Relaxed structures: R-3c LaAlO3(11-20) on F-43m TiNiSn(110)

2 cells of LaAlO3(11-20) on 3 of TiNiSn(110), with [2-201] along [1-1-2]; the film is strained by −4.3% and −4.6% in the plane and +2.6% along its normal. The learned potential PET-MAD placed the film on the substrate, for up to three pairs of terminations. DFT then relaxed up to 6 Å on each side of the interface, with the rest of the substrate held and the rest of the film rigid, and the same atoms of each slab alone.

The interface (28 Al, 28 La, 33 Ni, 84 O, 33 Sn and 33 Ti atoms), relaxed in r2SCAN+rVV10:
239
Lattice="4.1671 5.8931 0 -8.3341 5.8931 0 0 0 56" pbc="T T F"
Sn 0.001 2.871 7.248
Sn -4.166 8.764 7.248
Sn 0.001 8.764 7.248
Ni -2.083 4.353 7.523
Ni 2.085 4.353 7.523
Ti -4.166 5.792 7.535
Ti 0.001 5.792 7.535
Ni -2.083 10.246 7.523
Ti -4.166 11.685 7.535
Ti -2.081 2.945 9.44
Ti -6.248 8.838 9.44
Ti -2.081 8.838 9.44
Ni 0 1.463 9.471
Sn -6.25 5.905 9.51
Sn -2.083 5.905 9.51
Sn 2.084 5.905 9.51
Ni -4.167 7.356 9.471
Ni 0 7.356 9.471
Sn -4.167 2.948 11.547
Sn 0 2.948 11.547
Sn -4.167 8.841 11.547
Ti 0.001 0.003 11.569
Ni -2.083 4.418 11.566
Ni 2.084 4.418 11.566
Ti -4.166 5.896 11.569
Ti 0.001 5.896 11.569
Ni -2.083 10.311 11.566
Ni 0 1.473 13.632
Ti -2.083 2.947 13.632
Ti 2.084 2.947 13.632
Sn -6.251 5.893 13.632
Sn -2.083 5.893 13.632
Sn 2.083 5.893 13.632
Ni -4.167 7.366 13.632
Ni 0 7.366 13.632
Ti -2.083 8.84 13.632
Ti 0 0 15.715
Sn -4.167 2.947 15.715
Sn 0 2.947 15.715
Ni -6.251 4.42 15.715
Ni -2.084 4.42 15.715
Ni 2.083 4.42 15.715
Ti -4.167 5.893 15.715
Ti 0 5.893 15.715
Sn -4.167 8.84 15.715
Ni 0 1.473 17.799
Ti -2.083 2.947 17.799
Ti 2.084 2.947 17.799
Sn -6.251 5.893 17.799
Sn -2.083 5.893 17.799
Sn 2.083 5.893 17.799
Ni -4.167 7.366 17.799
Ni 0 7.366 17.799
Ti -2.083 8.84 17.799
Ti 0 0 19.882
Sn -4.167 2.947 19.882
Sn 0 2.947 19.882
Ni -6.251 4.42 19.882
Ni -2.084 4.42 19.882
Ni 2.083 4.42 19.882
Ti -4.167 5.893 19.882
Ti 0 5.893 19.882
Sn -4.167 8.84 19.882
Ni 0 1.473 21.966
Ti -2.083 2.947 21.966
Ti 2.084 2.947 21.966
Sn -6.251 5.893 21.966
Sn -2.083 5.893 21.966
Sn 2.083 5.893 21.966
Ni -4.167 7.366 21.966
Ni 0 7.366 21.966
Ti -2.083 8.84 21.966
Sn -4.162 2.957 24.033
Sn 0.001 2.95 24.037
Ni 2.079 4.42 24.033
Ti -0.008 5.907 24.049
Sn -4.171 8.843 24.033
Ni -2.087 10.307 24.044
Ti 0 0.007 24.063
Ni -2.076 4.427 24.054
Ti -4.164 5.888 24.062
Ti -2.063 2.936 26.093
Sn 2.062 5.945 26.087
Ni -4.18 7.317 26.098
Ni 0.012 7.409 26.133
Ti -6.267 8.805 26.086
Ti -2.088 8.786 26.093
Ni 0.002 1.494 26.181
Sn -6.28 5.856 26.153
Sn -2.034 5.893 26.183
Sn -4.062 3.142 28.001
Sn -0.046 3.211 28.041
Ni 2.106 4.463 28.02
Sn -4.202 8.877 28.03
Ti -4.225 5.874 28.209
Ni -2.085 10.229 28.223
Ti -4.187 11.569 28.239
Ni -2.059 4.693 28.392
Ti 0.065 6.008 28.532
O 0.029 7.848 29.795
O -4.226 6.473 30.001
O -4.292 11.392 30.127
O 0.245 3.133 30.169
O 0.162 5.7 30.75
La -2.12 7.287 30.848
La 2.134 4.317 31.017
O -4.203 8.79 31.008
La -4.153 4.311 31.147
Al -0.98 4.253 31.063
Al -3.149 10.308 31.172
O -2.117 2.803 31.35
Al 0.954 7.268 31.277
Al -5.107 7.256 31.371
La 0.005 1.389 31.496
O -6.24 5.867 31.46
O -2.015 5.265 32.329
O -2.1 9.351 32.44
O 2.033 6.388 32.506
O -6.208 8.161 32.543
O -0.108 7.812 32.582
O -0.007 3.74 32.695
O -4.085 6.69 32.688
O -4.164 10.83 32.711
O -4.119 4.301 33.69
O 0.005 1.381 33.885
Al -3.1 5.808 33.921
Al -1.033 8.725 33.903
La -2.081 2.855 33.958
Al 1.048 2.885 33.996
La -6.221 5.786 33.982
La -0.008 5.782 33.988
Al 3.139 5.769 34.002
La -4.133 8.764 33.983
O 2.088 4.331 34.205
O -2.066 7.265 34.206
O -2.121 4.938 35.28
O 2.143 6.636 35.326
O -6.281 7.908 35.331
O 0.085 8.129 35.33
O -1.998 9.593 35.298
O -0.048 3.482 35.38
O -4.211 6.391 35.36
O -4.096 11.054 35.384
O 0.015 5.794 36.535
O -4.152 8.741 36.535
La 0.015 1.375 36.748
La -4.152 4.322 36.748
Al -1.026 4.321 36.718
La 2.099 4.322 36.691
Al -5.193 7.267 36.718
La -2.068 7.269 36.691
Al 1.057 7.267 36.718
Al -3.11 10.214 36.718
O -2.069 2.848 36.901
O -6.236 5.795 36.901
O 0.103 3.662 38.06
O -1.979 5.136 38.122
O 2.013 6.452 38.119
O -4.064 6.609 38.06
O -0.069 7.926 38.063
O -6.146 8.083 38.122
O -2.154 9.399 38.119
O -4.236 10.872 38.063
O 0.015 1.374 39.28
O -4.152 4.321 39.28
La -2.068 2.849 39.436
La -6.235 5.795 39.436
Al 1.057 2.847 39.464
Al -3.11 5.794 39.464
La 0.015 5.795 39.493
Al 3.141 5.794 39.464
La -4.152 8.742 39.493
Al -1.026 8.741 39.464
O 2.098 4.321 39.646
O -2.069 7.268 39.646
O -0.069 3.506 40.808
O -4.236 6.452 40.808
O 0.103 8.082 40.805
O -4.065 11.029 40.805
O -2.154 4.979 40.864
O 2.188 6.609 40.867
O -6.321 7.925 40.864
O -1.979 9.556 40.867
O 0.015 5.794 42.026
O -4.152 8.741 42.026
La 0.015 1.375 42.239
La -4.152 4.322 42.239
Al -1.026 4.321 42.209
La 2.099 4.322 42.181
Al -5.193 7.267 42.209
La -2.068 7.269 42.181
Al 1.057 7.267 42.209
Al -3.11 10.214 42.209
O -2.069 2.848 42.391
O -6.236 5.795 42.391
O -2.035 5.177 43.526
O 2.068 6.411 43.525
O -6.202 8.123 43.526
O -2.099 9.358 43.525
O 0.044 3.69 43.622
O -4.123 6.636 43.622
O -0.011 7.899 43.624
O -4.178 10.845 43.624
O 0.016 1.374 44.78
O -4.151 4.32 44.78
La -2.068 2.849 44.892
La -6.235 5.795 44.892
Al 1.06 2.847 44.96
Al -3.107 5.793 44.96
La 0.016 5.795 44.965
Al 3.14 5.794 44.961
La -4.151 8.742 44.965
Al -1.027 8.741 44.961
O 2.101 4.32 45.113
O -2.066 7.266 45.113
O -2.049 4.922 46.153
O 2.081 6.664 46.153
O -6.216 7.869 46.153
O -2.086 9.611 46.153
O 0.012 3.482 46.504
O -4.155 6.428 46.504
O 0.022 8.109 46.504
O -4.145 11.056 46.504
Al -1.199 4.412 47.639
Al 1.234 7.176 47.639
Al -5.366 7.359 47.639
Al -2.933 10.123 47.639
La 2.099 4.321 47.724
O 0.016 5.795 47.711
La -2.068 7.268 47.724
O -4.151 8.742 47.711
La 0.017 1.375 47.865
La -4.15 4.321 47.865
O -2.065 2.847 47.976
O -6.232 5.793 47.976
O -2.312 5.291 48.806
O 2.344 6.296 48.807
O -6.479 8.237 48.806
O -1.823 9.242 48.807

The strained slab of R-3c LaAlO3(11-20) alone (28 Al, 28 La and 84 O atoms), relaxed in r2SCAN+rVV10:
140
Lattice="4.1671 5.8931 0 -8.3341 5.8931 0 0 0 32" pbc="T T F"
O 0.206 3.203 6.646
O -3.961 6.149 6.646
O -0.278 8.089 6.646
O -4.446 11.037 6.647
O -0.036 5.646 7.487
O -4.203 8.592 7.487
La 2.048 4.173 7.577
La -2.119 7.119 7.577
La -0.036 1.226 7.717
O -2.12 2.7 7.749
La -4.203 4.173 7.717
O -6.287 5.646 7.748
Al -0.9 4.079 7.807
Al -5.067 7.025 7.807
Al 0.828 7.213 7.807
Al -3.339 10.16 7.807
O -2.111 5.015 8.938
O 2.04 6.277 8.938
O -6.278 7.962 8.937
O -2.127 9.224 8.938
O -0.053 3.572 9.298
O -4.22 6.519 9.297
O -0.019 7.719 9.298
O -4.186 10.666 9.298
O -0.036 1.226 10.321
O -4.203 4.173 10.321
La -2.12 2.7 10.482
Al 0.999 2.7 10.497
La -6.287 5.646 10.481
Al -3.168 5.647 10.497
La -0.036 5.646 10.54
Al 3.096 5.645 10.497
La -4.203 8.592 10.54
Al -1.071 8.592 10.497
O 2.047 4.173 10.676
O -2.12 7.119 10.676
O -2.149 4.799 11.827
O 2.077 6.493 11.826
O -6.316 7.746 11.827
O -2.09 9.44 11.826
O -0.072 3.311 11.932
O -4.239 6.258 11.932
O -0.001 7.981 11.933
O -4.168 10.927 11.933
O -0.036 5.646 13.072
O -4.203 8.592 13.072
La 2.047 4.174 13.228
La -2.12 7.12 13.228
La -0.037 1.227 13.285
La -4.204 4.173 13.285
Al -1.078 4.172 13.255
Al -5.245 7.119 13.255
Al 1.006 7.119 13.255
Al -3.161 10.066 13.255
O -2.121 2.7 13.438
O -6.288 5.646 13.438
O 0.051 3.514 14.597
O -4.116 6.46 14.597
O -0.121 7.777 14.6
O -4.288 10.724 14.6
O -2.031 4.988 14.659
O 1.961 6.304 14.656
O -6.198 7.934 14.659
O -2.206 9.25 14.656
O -0.036 1.226 15.817
O -4.203 4.173 15.817
La -2.12 2.701 15.973
Al 1.006 2.699 16
La -6.287 5.647 15.973
Al -3.161 5.646 16
La -0.037 5.647 16.03
Al 3.089 5.646 16
La -4.204 8.593 16.03
Al -1.078 8.592 16
O 2.046 4.173 16.183
O -2.121 7.12 16.183
O -0.121 3.358 17.345
O -4.288 6.304 17.345
O 0.051 7.934 17.342
O -4.116 10.88 17.342
O -2.206 4.83 17.401
O 2.136 6.461 17.404
O -6.373 7.777 17.401
O -2.031 9.408 17.404
O -0.036 5.646 18.562
O -4.203 8.592 18.562
Al -1.078 4.172 18.746
La 2.047 4.174 18.718
Al -5.245 7.119 18.746
La -2.12 7.12 18.718
Al 1.006 7.119 18.746
Al -3.161 10.066 18.746
La -0.037 1.227 18.776
La -4.204 4.173 18.776
O -2.121 2.7 18.928
O -6.288 5.646 18.928
O -2.087 5.029 20.063
O 2.016 6.263 20.061
O -6.254 7.975 20.063
O -2.151 9.209 20.061
O -0.007 3.541 20.159
O -4.175 6.488 20.159
O -0.063 7.75 20.161
O -4.23 10.697 20.161
O -0.036 1.225 21.317
O -4.203 4.172 21.317
La -2.12 2.701 21.429
La -6.287 5.647 21.429
Al 1.008 2.698 21.497
Al -3.159 5.645 21.497
La -0.036 5.647 21.502
Al 3.088 5.646 21.498
La -4.203 8.594 21.502
Al -1.079 8.592 21.498
O 2.049 4.171 21.65
O -2.118 7.118 21.65
O -2.101 4.774 22.691
O 2.029 6.516 22.69
O -6.268 7.72 22.691
O -2.138 9.463 22.69
O -0.04 3.333 23.041
O -4.207 6.28 23.041
O -0.029 7.961 23.041
O -4.197 10.908 23.041
Al -1.251 4.264 24.176
O -0.036 5.647 24.248
Al 1.182 7.028 24.177
Al -5.418 7.21 24.176
O -4.203 8.593 24.248
Al -2.985 9.974 24.177
La 2.047 4.173 24.261
La -2.12 7.12 24.261
La -0.035 1.226 24.402
La -4.202 4.173 24.402
O -2.117 2.699 24.513
O -6.284 5.645 24.513
O -2.363 5.143 25.343
O 2.292 6.147 25.344
O -6.53 8.089 25.343
O -1.875 9.094 25.344
